Relaxed surfaces of MnMoO4 (C2/m)

Miller indices refer to the conventional cell with roughly a = 10.5 Å, b = 9.5 Å, c = 7.2 Å, beta = 106.3°. A slab's termination, or an adsorbate's site, needn't be the most stable one. Unless it was free, the lattice is the bulk crystal's, which may come from another functional.

A (110) slab with NH3 added as an adsorbate (H3Mn16Mo16NO64), relaxed in r2SCAN+U with the first 28 atoms held:
100
Lattice="8.9698 0 0 0.1161 11.1041 0 0 0 26.8993" pbc="T T F"
O 4.475 3.553 6.249
O 9.013 9.109 6.254
O 1.4 0.673 6.422
O 1.531 3.454 6.386
O 5.944 6.225 6.424
O 6.072 9.005 6.382
O 7.451 0.547 6.49
O 3.028 6.096 6.499
O 4.605 0.486 6.608
O 7.278 3.629 6.614
O 0.18 6.04 6.59
O 2.848 9.178 6.611
Mn 3.136 1.982 6.667
Mn 7.68 7.533 6.667
Mn 8.772 2.157 6.776
Mn 4.345 7.709 6.775
Mo 5.786 4.483 6.975
Mo 1.632 5.158 7.038
Mo 1.359 10.036 6.975
Mo 6.178 10.707 7.038
O 3.306 1.949 8.729
O 5.495 4.544 8.703
O 7.867 7.49 8.729
O 1.07 10.1 8.704
O 8.715 2.519 8.815
O 1.764 4.982 8.773
O 4.289 8.074 8.814
O 6.328 10.526 8.771
Mo 3.52 1.719 10.448
Mo 8.32 2.413 10.512
Mo 8.065 7.263 10.451
Mo 3.882 7.967 10.509
O 8.167 0.631 10.797
O 4.974 0.835 10.799
O 6.789 3.196 10.795
Mn 5.35 4.73 10.804
Mn 2.019 4.906 10.847
O 3.738 6.19 10.807
O 0.546 6.389 10.849
O 2.346 8.742 10.795
Mn 0.928 10.294 10.801
Mn 6.557 10.449 10.838
O 6.69 6.336 11.046
O 2.153 0.79 11.06
O 3.633 3.373 11.238
O 8.179 8.915 11.246
O 0.633 3.368 11.353
O 5.156 8.921 11.36
O 5.193 5.012 13.051
O 0.791 10.544 13.05
O 6.727 10.56 13.142
O 8.073 2.057 13.238
O 2.183 5.01 13.176
O 3.616 7.62 13.297
O 8.02 5.176 13.48
O 3.609 10.748 13.493
O 5.262 1.996 13.557
O 2.075 2.166 13.622
Mn 3.797 3.48 13.583
Mn 0.47 3.633 13.555
O 6.617 7.721 13.565
Mn 8.354 9.013 13.55
Mn 5.013 9.181 13.562
Mo 1.968 0.38 13.888
Mo 6.728 1.125 13.895
Mo 6.505 5.943 13.866
O 0.841 7.522 13.872
Mo 2.339 6.64 14.015
O 1.663 0.209 15.605
O 6.992 0.943 15.611
O 0.274 3.856 15.64
O 6.209 5.819 15.584
O 8.281 9.099 15.624
O 4.757 9.437 15.64
O 4.09 3.36 15.654
O 2.762 6.321 15.679
Mo 8.72 8.808 17.295
Mo 4.264 3.191 17.386
Mo 0.061 3.867 17.381
O 1.282 7.971 17.416
Mo 4.64 9.452 17.387
Mn 1.577 0.632 17.635
Mn 6.115 6.199 17.61
Mn 7.209 0.835 17.66
O 5.718 2.293 17.809
O 7.554 4.699 17.848
Mn 2.748 6.399 17.778
O 8.93 2.117 17.914
O 4.58 7.713 17.916
O 3.197 10.295 17.95
O 2.881 2.25 17.962
O 4.398 4.884 18.049
O 7.501 7.746 18.014
O 6.047 10.317 18.011
O 8.929 10.465 18.047
O 1.396 4.769 18.081
N 2.521 6.852 19.965
H 2.291 7.831 20.09
H 1.768 6.297 20.354
H 3.36 6.659 20.499
